Relaxed structures from a DFT study of Ge on N's site in AlN (P63mc)

They can include metastable forms and reference structures, such as a clean host or a free molecule. Learned potentials proposed many of the starting structures, and made any amorphous part.

A periodic cell (Al150GeN149, charge -1), relaxed in DD-r2SCAN (23.6% exact exchange):
300
Lattice="15.468 0 0 -7.734 13.3956 0 0 0 14.8518" pbc="T T T"
Al -0.001 1.787 0.005
Al 9.279 1.787 0.005
Al 12.373 1.786 0.005
Al -1.547 4.465 0.005
Al 10.825 4.465 0.005
Al -3.095 7.144 0
Al -4.642 9.823 0.002
Al -1.547 9.823 0.002
Al -6.188 12.503 0
Al -3.095 12.503 0.002
Al -0.001 12.503 0
Al 3.093 12.502 0.005
Al 6.185 12.502 0.005
N 4.639 4.397 1.758
N 3.033 7.178 1.758
N 6.245 7.178 1.758
N -0.002 1.788 1.895
N 3.09 1.777 1.881
N 6.188 1.777 1.881
N 9.28 1.788 1.895
N 12.373 1.786 1.893
N -1.547 4.464 1.895
N 1.556 4.471 1.889
N 7.722 4.471 1.889
N 10.825 4.464 1.895
N -3.095 7.147 1.886
N -0.01 7.147 1.881
N 9.288 7.147 1.881
N -4.639 9.825 1.89
N -1.551 9.825 1.89
N 1.539 9.83 1.881
N 4.639 9.811 1.889
N 7.739 9.83 1.881
N -6.187 12.501 1.886
N -3.095 12.499 1.89
N -0.003 12.501 1.886
N 3.094 12.502 1.895
N 6.184 12.502 1.895
Al 4.639 6.251 2.142
Al 1.546 0.891 2.472
Al 4.639 0.893 2.472
Al 7.732 0.891 2.472
Al 10.826 0.893 2.479
Al 13.92 0.893 2.479
Al 0.01 3.579 2.482
Al 3.111 3.575 2.476
Al 6.167 3.575 2.476
Al 9.268 3.579 2.482
Al 12.373 3.572 2.479
Al -1.549 6.253 2.472
Al 1.557 6.266 2.476
Al 7.721 6.266 2.476
Al 10.827 6.253 2.472
Al -3.095 8.93 2.474
Al -0.001 8.93 2.472
Al 3.085 8.913 2.476
Al 6.193 8.913 2.476
Al 9.279 8.93 2.472
Al -4.642 11.61 2.474
Al -1.548 11.61 2.474
Al 1.544 11.61 2.472
Al 4.639 11.597 2.482
Al 7.735 11.61 2.472
N 1.525 0.865 4.362
N 4.639 0.867 4.371
N 7.753 0.865 4.362
N 10.829 0.895 4.368
N 13.917 0.895 4.368
N 3.047 3.456 4.367
N 6.231 3.456 4.367
N 0.002 3.574 4.373
N 9.277 3.574 4.373
N 12.373 3.569 4.368
N -1.582 6.248 4.362
N 10.86 6.248 4.362
N 1.422 6.27 4.367
Ge 4.639 6.251 4.369
N 7.856 6.27 4.367
N -3.095 8.932 4.368
N -0.024 8.944 4.371
N 9.302 8.944 4.371
N 3.014 9.028 4.367
N 6.264 9.028 4.367
N -4.64 11.609 4.368
N -1.55 11.609 4.368
N 1.531 11.641 4.362
N 4.639 11.606 4.373
N 7.747 11.641 4.362
Al -0.001 1.787 4.947
Al 9.279 1.787 4.947
Al -1.547 4.465 4.947
Al 1.57 4.48 4.949
Al 7.708 4.48 4.949
Al 10.825 4.465 4.947
Al 4.639 9.795 4.949
Al 3.093 12.502 4.947
Al 6.185 12.502 4.947
Al 3.064 1.718 4.958
Al 6.214 1.718 4.958
Al 12.373 1.786 4.95
Al -3.095 7.147 4.954
Al -0.074 7.154 4.958
Al 9.352 7.154 4.958
Al -4.63 9.83 4.955
Al -1.559 9.83 4.955
Al 1.501 9.882 4.958
Al 7.777 9.882 4.958
Al -6.186 12.501 4.954
Al -3.095 12.489 4.955
Al -0.004 12.501 4.954
Al 4.639 4.175 5.064
Al 2.841 7.289 5.064
Al 6.437 7.289 5.064
N -0.002 1.783 6.842
N 9.28 1.783 6.842
N 12.373 1.786 6.843
N -1.552 4.466 6.842
N 10.83 4.466 6.842
N -3.095 7.149 6.846
N -4.635 9.827 6.847
N -1.555 9.827 6.847
N -6.185 12.5 6.846
N -3.095 12.495 6.847
N -0.005 12.5 6.846
N 3.09 12.505 6.842
N 6.188 12.505 6.842
N 3.082 1.757 6.853
N 6.196 1.757 6.853
N 4.639 4.355 6.945
N 1.547 4.466 6.852
N 7.732 4.466 6.852
N -0.031 7.15 6.853
N 2.997 7.199 6.945
N 6.281 7.199 6.945
N 9.309 7.15 6.853
N 1.525 9.847 6.853
N 4.639 9.822 6.852
N 7.753 9.846 6.853
Al 4.639 6.251 7.249
Al 1.537 0.884 7.434
Al 4.639 0.884 7.432
Al 7.741 0.884 7.434
Al 10.827 0.894 7.425
Al 13.919 0.894 7.425
Al -0.004 3.571 7.419
Al 9.282 3.571 7.419
Al 12.373 3.571 7.425
Al -1.56 6.249 7.434
Al 10.838 6.249 7.434
Al -3.095 8.931 7.432
Al -0.009 8.935 7.432
Al 9.287 8.935 7.432
Al -4.641 11.609 7.432
Al -1.549 11.609 7.432
Al 1.542 11.621 7.434
Al 4.639 11.613 7.419
Al 7.737 11.621 7.434
Al 3.069 3.54 7.464
Al 6.209 3.54 7.464
Al 1.506 6.247 7.464
Al 7.772 6.247 7.464
Al 3.076 8.966 7.464
Al 6.202 8.966 7.464
N 4.639 6.251 9.25
N 1.539 0.888 9.323
N 4.639 0.887 9.322
N 7.739 0.888 9.323
N 10.828 0.894 9.317
N 13.918 0.894 9.317
N -0.012 3.566 9.312
N 3.072 3.556 9.344
N 6.206 3.556 9.344
N 9.29 3.566 9.312
N 12.373 3.57 9.317
N -1.556 6.248 9.323
N 1.521 6.242 9.344
N 7.757 6.242 9.344
N 10.834 6.248 9.323
N -3.095 8.93 9.323
N -0.006 8.933 9.322
N 9.284 8.933 9.322
N 3.089 8.956 9.344
N 6.189 8.956 9.344
N -4.642 11.61 9.323
N -1.548 11.61 9.323
N 1.544 11.618 9.323
N 4.639 11.622 9.312
N 7.734 11.618 9.323
Al -0.005 1.785 9.903
Al 3.089 1.774 9.907
Al 6.189 1.774 9.907
Al 9.283 1.785 9.903
Al 12.373 1.786 9.902
Al -1.551 4.462 9.903
Al 1.53 4.456 9.905
Al 4.639 4.475 9.853
Al 7.748 4.457 9.905
Al 10.829 4.462 9.903
Al -3.095 7.144 9.909
Al -0.013 7.148 9.907
Al 3.101 7.139 9.853
Al 6.177 7.139 9.853
Al 9.291 7.148 9.907
Al -4.64 9.825 9.906
Al -1.55 9.825 9.907
Al 1.537 9.832 9.907
Al 4.639 9.841 9.905
Al 7.741 9.832 9.907
Al -6.189 12.503 9.909
Al -3.095 12.5 9.906
Al -0.001 12.503 9.909
Al 3.093 12.506 9.903
Al 6.185 12.506 9.903
N -0.004 1.785 11.794
N 3.091 1.772 11.789
N 6.187 1.772 11.789
N 9.282 1.785 11.794
N 12.373 1.786 11.794
N -1.55 4.464 11.794
N 1.532 4.458 11.783
N 4.639 4.464 11.765
N 7.746 4.458 11.783
N 10.828 4.464 11.794
N -3.095 7.145 11.797
N 3.091 7.145 11.765
N 6.187 7.145 11.765
N -0.014 7.15 11.789
N 9.292 7.15 11.789
N -4.639 9.825 11.795
N -1.551 9.825 11.795
N 1.534 9.831 11.789
N 4.639 9.839 11.783
N 7.744 9.831 11.789
N -6.188 12.502 11.796
N -3.095 12.499 11.795
N -0.002 12.502 11.797
N 3.093 12.505 11.794
N 6.186 12.505 11.794
Al 3.086 3.567 12.341
Al 6.193 3.567 12.341
Al 1.538 6.248 12.341
Al 7.74 6.248 12.341
Al 4.639 6.251 12.34
Al 3.091 8.939 12.341
Al 6.187 8.939 12.341
Al 1.543 0.892 12.38
Al 4.639 0.889 12.378
Al 7.735 0.892 12.38
Al 10.827 0.893 12.381
Al 13.919 0.893 12.381
Al -0.005 3.57 12.383
Al 9.283 3.57 12.383
Al 12.373 3.572 12.381
Al -1.55 6.25 12.38
Al 10.828 6.25 12.38
Al -3.095 8.931 12.38
Al -0.004 8.932 12.378
Al 9.283 8.932 12.377
Al -4.641 11.609 12.38
Al -1.548 11.609 12.38
Al 1.546 11.612 12.38
Al 4.639 11.613 12.383
Al 7.733 11.612 12.38
N 3.074 3.559 14.221
N 6.204 3.559 14.221
N 1.525 6.242 14.221
N 7.754 6.242 14.221
N 4.639 6.251 14.241
N 3.09 8.953 14.221
N 6.188 8.953 14.221
N 1.541 0.891 14.267
N 4.639 0.891 14.264
N 7.737 0.891 14.267
N 10.827 0.893 14.271
N 13.919 0.893 14.271
N -0.004 3.571 14.271
N 9.282 3.571 14.271
N 12.373 3.571 14.271
N -1.552 6.249 14.267
N 10.83 6.249 14.267
N -3.095 8.931 14.268
N -0.003 8.931 14.264
N 9.281 8.931 14.264
N -4.641 11.609 14.268
N -1.549 11.609 14.268
N 1.546 11.614 14.267
N 4.639 11.613 14.271
N 7.733 11.614 14.267
Al 3.09 1.787 14.846
Al 6.188 1.787 14.846
Al 4.639 4.426 14.763
Al 1.551 4.468 14.842
Al 7.727 4.468 14.842
Al -0.001 7.142 14.846
Al 9.28 7.142 14.846
Al 3.058 7.164 14.763
Al 6.22 7.164 14.763
Al 1.547 9.825 14.846
Al 4.639 9.817 14.842
Al 7.731 9.825 14.846

A periodic cell (Al150GeN149, charge +1, net moment 2 μB), relaxed in r2SCAN:
300
Lattice="15.5355 0 0 -7.7677 13.4541 0 0 0 14.9367" pbc="T T T"
Al -0.003 1.791 0.001
Al 9.323 1.791 0.001
Al 12.428 1.795 0.001
Al -1.557 4.483 0.002
Al 10.877 4.483 0.002
Al -3.108 7.176 0
Al -0.015 7.175 -0.001
Al 9.335 7.175 -0.001
Al -4.659 9.866 0.001
Al -1.556 9.866 0.001
Al 3.106 12.562 0.002
Al 6.214 12.562 0.002
N 4.66 4.379 1.767
Al 4.66 6.236 1.836
N 3.062 7.203 1.815
N 6.258 7.203 1.815
N 0.001 1.796 1.901
N 3.102 1.772 1.889
N 6.218 1.772 1.889
N 9.319 1.796 1.901
N 12.428 1.797 1.9
N -1.552 4.485 1.902
N 1.564 4.488 1.901
N 7.756 4.488 1.901
N 10.872 4.485 1.902
N -3.108 7.176 1.899
N -0.003 7.175 1.901
N 9.323 7.175 1.901
N -4.66 9.864 1.901
N -1.555 9.864 1.901
N 1.548 9.872 1.895
N 4.66 9.864 1.903
N 7.772 9.872 1.895
N -3.108 12.547 1.898
N -6.213 12.552 1.894
N -0.002 12.552 1.894
N 3.107 12.56 1.902
N 6.213 12.56 1.902
Al 1.547 0.887 2.483
Al 4.66 0.884 2.482
Al 7.773 0.887 2.483
Al 10.876 0.902 2.49
Al 13.98 0.902 2.49
Al 0.002 3.589 2.491
Al 3.106 3.561 2.473
Al 6.214 3.561 2.473
Al 9.318 3.589 2.491
Al 12.428 3.588 2.49
Al -1.558 6.277 2.485
Al 1.552 6.282 2.485
Al 7.768 6.282 2.485
Al 10.878 6.277 2.485
Al -3.108 8.968 2.488
Al -0.003 8.972 2.487
Al 3.1 8.981 2.485
Al 6.219 8.981 2.485
Al 9.323 8.972 2.487
Al -4.662 11.657 2.487
Al -1.553 11.657 2.487
Al 1.551 11.667 2.485
Al 4.66 11.667 2.493
Al 7.769 11.667 2.485
Ge 4.66 6.256 4.237
N 1.532 0.873 4.383
N 4.66 0.875 4.391
N 7.789 0.873 4.383
N 10.877 0.909 4.389
N 13.979 0.909 4.389
N 3.058 3.482 4.38
N 6.262 3.482 4.38
N 0.004 3.596 4.393
N 9.316 3.596 4.393
N 12.428 3.591 4.389
N -1.568 6.277 4.386
N 1.516 6.3 4.398
N 7.804 6.3 4.397
N 10.888 6.276 4.386
N -3.108 8.968 4.39
N -0.008 8.978 4.395
N 9.327 8.978 4.395
N 3.052 9.081 4.389
N 6.268 9.08 4.389
N -4.662 11.657 4.389
N -1.553 11.657 4.389
N 1.544 11.696 4.384
N 4.66 11.679 4.394
N 7.776 11.696 4.384
Al 3.075 1.718 4.984
Al 6.245 1.717 4.984
Al -0.003 1.797 4.976
Al 9.323 1.797 4.976
Al 12.428 1.801 4.979
Al -1.556 4.484 4.978
Al 1.563 4.483 4.986
Al 7.757 4.482 4.986
Al 10.876 4.484 4.978
Al -3.108 7.177 4.981
Al -0.051 7.184 4.986
Al 9.371 7.184 4.986
Al -4.652 9.869 4.982
Al -1.564 9.869 4.982
Al 1.507 9.939 4.988
Al 4.66 9.893 4.989
Al 7.813 9.939 4.988
Al -3.108 12.539 4.981
Al -6.212 12.557 4.983
Al -0.004 12.557 4.983
Al 3.105 12.574 4.978
Al 6.215 12.574 4.978
Al 4.66 4.13 5.054
Al 2.855 7.398 5.117
Al 6.465 7.398 5.117
N 0.001 1.796 6.877
N 3.104 1.782 6.885
N 6.216 1.782 6.885
N 9.319 1.796 6.877
N 12.428 1.798 6.879
N 4.66 4.443 6.915
N -1.554 4.488 6.879
N 1.559 4.49 6.889
N 7.761 4.49 6.889
N 10.874 4.488 6.879
N -3.108 7.178 6.88
N -0.007 7.179 6.885
N 9.327 7.179 6.885
N -4.659 9.867 6.881
N -1.557 9.867 6.881
N 1.546 9.879 6.89
N 4.66 9.873 6.895
N 7.774 9.879 6.89
N -6.212 12.557 6.882
N -3.108 12.551 6.88
N -0.004 12.557 6.882
N 3.104 12.563 6.88
N 6.216 12.563 6.88
N 3.068 7.211 6.955
N 6.252 7.211 6.955
Al 4.66 6.281 7.445
Al 1.546 0.892 7.476
Al 4.66 0.886 7.474
Al 7.774 0.892 7.476
Al 10.875 0.903 7.469
Al 13.98 0.903 7.469
Al -0.005 3.587 7.467
Al 3.088 3.569 7.501
Al 6.232 3.569 7.501
Al 9.325 3.587 7.467
Al 12.428 3.59 7.469
Al -1.561 6.278 7.475
Al 1.526 6.272 7.51
Al 7.793 6.272 7.51
Al 10.881 6.278 7.475
Al -3.108 8.97 7.474
Al -0.007 8.975 7.478
Al 3.101 9.012 7.523
Al 6.218 9.012 7.523
Al 9.327 8.975 7.478
Al -4.661 11.659 7.474
Al -1.555 11.659 7.474
Al 1.551 11.674 7.479
Al 4.66 11.678 7.471
Al 7.769 11.674 7.479
N 1.549 0.896 9.37
N 4.66 0.892 9.369
N 7.771 0.896 9.37
N 10.875 0.9 9.368
N 13.981 0.9 9.368
N -0.004 3.587 9.365
N 3.103 3.584 9.391
N 6.217 3.584 9.391
N 9.324 3.587 9.365
N 12.428 3.59 9.368
N -1.556 6.279 9.371
N 1.547 6.278 9.397
N 4.66 6.278 9.361
N 7.773 6.278 9.397
N 10.876 6.279 9.371
N -3.108 8.969 9.371
N -0.002 8.971 9.373
N 3.106 8.981 9.406
N 6.214 8.981 9.406
N 9.322 8.971 9.373
N -4.662 11.659 9.371
N -1.554 11.659 9.371
N 1.554 11.665 9.374
N 4.66 11.669 9.37
N 7.766 11.665 9.374
Al -0.004 1.794 9.959
Al 3.105 1.781 9.96
Al 6.215 1.781 9.96
Al 9.324 1.794 9.959
Al 12.428 1.797 9.959
Al -1.557 4.484 9.96
Al 1.541 4.478 9.965
Al 4.66 4.487 9.965
Al 7.778 4.478 9.965
Al 10.877 4.484 9.96
Al -3.108 7.176 9.962
Al -0.011 7.181 9.967
Al 3.109 7.175 9.967
Al 6.211 7.175 9.967
Al 9.331 7.181 9.967
Al -4.658 9.867 9.963
Al -1.557 9.867 9.963
Al 1.542 9.876 9.97
Al 4.66 9.886 9.976
Al 7.778 9.876 9.97
Al -6.214 12.557 9.962
Al -3.108 12.552 9.961
Al -0.002 12.557 9.962
Al 3.106 12.564 9.962
Al 6.214 12.564 9.962
N -0.002 1.794 11.858
N 3.106 1.781 11.851
N 6.214 1.781 11.851
N 9.322 1.794 11.858
N 12.428 1.795 11.858
N -1.556 4.485 11.859
N 1.543 4.48 11.853
N 4.66 4.487 11.881
N 7.777 4.48 11.853
N 10.875 4.485 11.859
N -3.108 7.176 11.86
N -0.009 7.18 11.859
N 3.112 7.172 11.884
N 6.208 7.172 11.884
N 9.329 7.18 11.859
N -4.659 9.866 11.86
N -1.556 9.866 11.86
N 1.544 9.871 11.861
N 4.66 9.879 11.863
N 7.776 9.871 11.861
N -6.214 12.555 11.858
N -3.108 12.552 11.858
N -0.002 12.555 11.858
N 3.106 12.56 11.86
N 6.214 12.56 11.86
Al 1.549 0.892 12.446
Al 4.66 0.889 12.444
Al 7.771 0.892 12.446
Al 10.875 0.899 12.45
Al 13.98 0.899 12.45
Al 3.088 3.571 12.42
Al 6.232 3.571 12.42
Al 12.428 3.587 12.449
Al -1.559 6.277 12.45
Al 1.535 6.271 12.429
Al 7.785 6.271 12.429
Al 10.879 6.277 12.45
Al -3.108 8.969 12.45
Al 3.103 8.988 12.431
Al 6.217 8.988 12.431
Al -4.661 11.658 12.448
Al -1.555 11.658 12.448
Al 1.552 11.666 12.449
Al 7.768 11.666 12.449
Al -0.008 3.584 12.451
Al 9.328 3.584 12.451
Al 4.66 6.276 12.47
Al -0.006 8.972 12.451
Al 9.326 8.972 12.451
Al 4.66 11.672 12.454
N 1.545 0.889 14.343
N 4.66 0.891 14.342
N 7.775 0.889 14.343
N 10.876 0.899 14.348
N 13.98 0.899 14.348
N -0.006 3.585 14.35
N 3.076 3.559 14.308
N 6.244 3.559 14.308
N 9.326 3.585 14.35
N 12.428 3.588 14.348
N -1.559 6.276 14.349
N 1.527 6.267 14.322
N 7.793 6.267 14.322
N 10.879 6.276 14.349
N -3.108 8.968 14.349
N -0.001 8.968 14.349
N 3.102 8.996 14.324
N 6.218 8.996 14.324
N 9.321 8.968 14.349
N -4.662 11.657 14.346
N -1.554 11.657 14.346
N 1.554 11.666 14.347
N 7.766 11.666 14.347
N 4.66 6.27 14.449
N 4.66 11.667 14.352
Al 4.66 4.375 14.829
Al 3.098 1.772 14.928
Al 6.222 1.772 14.928
Al 1.547 4.477 14.929
Al 7.773 4.477 14.929
Al 3.033 7.217 14.855
Al 6.287 7.217 14.855
Al 1.544 9.88 14.934
Al 4.66 9.877 14.933
Al 7.776 9.88 14.934
Al -6.214 12.554 14.934
Al -3.108 12.551 14.935
Al -0.001 12.554 14.934

A periodic cell (Al150GeN149, net moment 1 μB), relaxed in r2SCAN:
300
Lattice="15.5355 0 0 -7.7677 13.4541 0 0 0 14.9367" pbc="T T T"
Al -0.002 1.793 0.004
Al 9.321 1.794 0.003
Al 12.427 1.794 0.003
Al -1.555 4.483 0.005
Al 10.875 4.484 0.003
Al -3.105 7.176 0.001
Al -0.002 7.173 0
Al -4.659 9.866 0.001
Al -1.552 9.865 0.003
Al 1.555 9.869 0
Al -3.106 12.555 0.001
Al 0 12.555 0.001
Al 3.107 12.559 0.005
Al 6.214 12.559 0.004
N 4.66 4.392 1.752
N 3.075 7.194 1.802
N 6.294 7.222 1.752
N -0.002 1.795 1.903
N 3.102 1.778 1.889
N 6.217 1.782 1.894
N 9.319 1.797 1.903
N 12.426 1.795 1.901
N -1.554 4.483 1.904
N 1.562 4.488 1.901
N 7.754 4.492 1.899
N 10.871 4.485 1.903
N -3.104 7.177 1.899
N 0.002 7.173 1.9
N 9.333 7.179 1.894
N -4.655 9.867 1.899
N -1.551 9.865 1.902
N 1.556 9.866 1.9
N 4.662 9.857 1.901
N 7.779 9.878 1.889
N -6.211 12.555 1.894
N -3.105 12.551 1.899
N 0 12.553 1.898
N 3.108 12.558 1.904
N 6.212 12.558 1.903
Al 4.707 6.252 2.038
Al 1.55 0.891 2.484
Al 4.659 0.891 2.483
Al 7.769 0.892 2.485
Al 10.873 0.899 2.491
Al 13.979 0.899 2.491
Al 0.004 3.59 2.494
Al 3.116 3.576 2.475
Al 6.197 3.582 2.477
Al 9.31 3.594 2.492
Al 12.425 3.588 2.491
Al -1.553 6.278 2.486
Al 1.569 6.285 2.49
Al 7.764 6.296 2.477
Al 10.879 6.28 2.485
Al -3.105 8.969 2.488
Al 0.003 8.968 2.489
Al 3.109 8.953 2.49
Al 6.228 8.967 2.475
Al 9.325 8.973 2.483
Al -4.66 11.66 2.487
Al -1.552 11.658 2.488
Al 1.554 11.66 2.486
Al 4.66 11.655 2.493
Al 7.771 11.666 2.484
Ge 4.672 6.271 4.303
N 1.526 0.868 4.384
N 4.657 0.877 4.393
N 7.778 0.881 4.385
N 10.871 0.904 4.391
N 13.972 0.902 4.39
N 3.034 3.464 4.382
N 6.222 3.517 4.392
N -0.007 3.59 4.395
N 9.305 3.597 4.394
N 12.42 3.588 4.391
N -1.578 6.274 4.387
N 1.481 6.292 4.401
N 7.831 6.306 4.392
N 10.893 6.277 4.385
N -3.105 8.969 4.391
N -0.011 8.976 4.397
N 3.058 9.027 4.401
N 9.336 8.982 4.393
N 6.284 9.094 4.381
N -4.66 11.659 4.39
N -1.553 11.658 4.391
N 1.545 11.683 4.387
N 4.655 11.666 4.395
N 7.779 11.698 4.384
Al 3.068 1.715 4.985
Al 6.231 1.741 4.983
Al -0.007 1.793 4.976
Al 9.317 1.8 4.976
Al 12.423 1.797 4.979
Al -1.562 4.482 4.978
Al 1.556 4.482 4.985
Al 7.741 4.499 4.982
Al 10.868 4.485 4.976
Al -3.109 7.178 4.981
Al -0.059 7.181 4.987
Al 9.374 7.187 4.983
Al -4.649 9.871 4.981
Al -1.561 9.87 4.983
Al 1.519 9.915 4.987
Al 4.663 9.866 4.985
Al 7.816 9.939 4.985
Al -3.106 12.544 4.981
Al -6.212 12.556 4.982
Al -0.003 12.557 4.981
Al 3.105 12.565 4.978
Al 6.211 12.564 4.976
Al 4.596 4.171 5.092
Al 6.452 7.389 5.092
Al 2.856 7.322 5.16
N -0.004 1.792 6.879
N 3.097 1.774 6.888
N 6.216 1.778 6.885
N 9.317 1.795 6.878
N 12.424 1.796 6.88
N -1.56 4.486 6.88
N 1.551 4.485 6.894
N 7.758 4.49 6.888
N 10.872 4.487 6.878
N -3.11 7.179 6.881
N -0.02 7.178 6.89
N 9.336 7.181 6.885
N -4.656 9.869 6.881
N -1.557 9.868 6.883
N 1.541 9.882 6.89
N 4.658 9.868 6.894
N 7.78 9.885 6.888
N -6.212 12.555 6.883
N -3.108 12.551 6.881
N -0.004 12.557 6.881
N 3.102 12.562 6.88
N 6.214 12.561 6.879
N 4.65 4.409 6.96
N 3.03 7.22 7.006
N 6.274 7.222 6.96
Al 4.655 6.281 7.386
Al 1.542 0.889 7.477
Al 4.658 0.888 7.474
Al 7.771 0.892 7.474
Al 10.872 0.901 7.469
Al 13.977 0.9 7.469
Al -0.01 3.584 7.467
Al 3.077 3.559 7.515
Al 6.229 3.564 7.504
Al 9.32 3.588 7.463
Al 12.423 3.588 7.469
Al -1.567 6.276 7.477
Al 1.51 6.267 7.525
Al 7.795 6.277 7.503
Al 10.881 6.278 7.474
Al -3.108 8.97 7.474
Al -0.007 8.973 7.478
Al 3.094 9.013 7.526
Al 6.223 9.009 7.515
Al 9.328 8.976 7.474
Al -4.66 11.66 7.474
Al -1.555 11.66 7.474
Al 1.548 11.673 7.477
Al 4.659 11.671 7.467
Al 7.769 11.673 7.477
N 4.661 6.278 9.335
N 1.546 0.894 9.373
N 4.659 0.892 9.37
N 7.77 0.894 9.37
N 10.873 0.899 9.369
N 13.978 0.899 9.369
N -0.011 3.583 9.367
N 3.09 3.577 9.399
N 6.224 3.578 9.392
N 9.326 3.585 9.363
N 12.425 3.588 9.369
N -1.56 6.277 9.374
N 1.533 6.27 9.407
N 7.781 6.275 9.391
N 10.878 6.277 9.37
N -3.107 8.969 9.372
N -0.003 8.971 9.375
N 3.104 8.991 9.407
N 6.215 8.989 9.399
N 9.324 8.973 9.37
N -4.662 11.66 9.372
N -1.554 11.66 9.372
N 1.551 11.666 9.374
N 4.659 11.671 9.367
N 7.766 11.668 9.373
Al 4.659 4.489 9.94
Al 3.11 7.174 9.94
Al 6.209 7.174 9.94
Al -0.006 1.793 9.961
Al 3.103 1.78 9.965
Al 6.215 1.782 9.962
Al 9.322 1.794 9.959
Al 12.426 1.795 9.96
Al -1.559 4.483 9.962
Al 1.536 4.475 9.971
Al 7.779 4.478 9.96
Al 10.875 4.484 9.959
Al -3.109 7.176 9.964
Al -0.015 7.18 9.972
Al 9.331 7.18 9.962
Al -4.658 9.868 9.962
Al -1.556 9.868 9.964
Al 1.542 9.876 9.972
Al 4.66 9.886 9.971
Al 7.778 9.876 9.965
Al -6.215 12.557 9.964
Al -3.108 12.554 9.962
Al -0.002 12.558 9.964
Al 3.105 12.563 9.962
Al 6.212 12.563 9.961
N 7.779 4.478 11.846
N -0.003 1.793 11.86
N 3.106 1.779 11.855
N 6.215 1.78 11.852
N 9.322 1.793 11.859
N 12.427 1.794 11.86
N -1.557 4.484 11.861
N 1.54 4.478 11.856
N 4.66 4.483 11.852
N 10.875 4.484 11.859
N -3.107 7.176 11.861
N -0.011 7.181 11.863
N 3.108 7.175 11.853
N 6.215 7.176 11.852
N 9.334 7.182 11.852
N -4.657 9.867 11.859
N -1.555 9.867 11.862
N 1.543 9.872 11.863
N 4.659 9.881 11.856
N 7.78 9.875 11.855
N -6.213 12.556 11.86
N -3.107 12.553 11.859
N -0.001 12.556 11.862
N 3.106 12.56 11.861
N 6.213 12.56 11.86
Al 1.55 0.894 12.449
Al 4.661 0.891 12.447
Al 7.77 0.894 12.45
Al 3.094 3.576 12.417
Al 6.227 3.577 12.414
Al 1.543 6.274 12.425
Al 4.662 6.278 12.434
Al 7.783 6.273 12.414
Al 10.878 6.278 12.45
Al 3.106 8.98 12.425
Al 6.217 8.986 12.417
Al 9.326 8.972 12.447
Al -4.66 11.66 12.449
Al 7.768 11.665 12.449
Al 10.874 0.898 12.451
Al 13.98 0.898 12.452
Al -0.007 3.584 12.455
Al 9.325 3.585 12.451
Al 12.427 3.587 12.451
Al -1.557 6.277 12.454
Al -3.107 8.97 12.451
Al -0.004 8.971 12.455
Al -1.554 11.659 12.451
Al 1.553 11.663 12.454
Al 4.66 11.668 12.455
N 1.547 0.893 14.345
N 4.662 0.893 14.344
N 7.773 0.892 14.347
N 3.083 3.567 14.303
N 6.24 3.567 14.3
N 9.325 3.585 14.35
N 1.537 6.269 14.317
N 7.798 6.266 14.3
N 10.882 6.277 14.347
N -3.105 8.969 14.349
N 3.107 8.988 14.317
N 6.219 9 14.303
N 9.325 8.97 14.344
N -4.659 11.659 14.347
N -1.553 11.658 14.349
N 7.768 11.667 14.345
N 10.875 0.898 14.35
N 13.98 0.898 14.35
N -0.005 3.586 14.353
N 12.427 3.587 14.35
N -1.555 6.276 14.351
N 4.667 6.274 14.358
N 0.001 8.968 14.352
N 1.555 11.662 14.351
N 4.66 11.665 14.353
Al 4.661 4.42 14.833
Al 6.271 7.207 14.832
Al 3.103 1.785 14.929
Al 6.219 1.787 14.931
Al 1.554 4.482 14.928
Al 7.767 4.485 14.924
Al 3.072 7.196 14.86
Al 9.329 7.175 14.931
Al 4.663 9.867 14.928
Al 7.773 9.874 14.929
Al -6.213 12.556 14.935
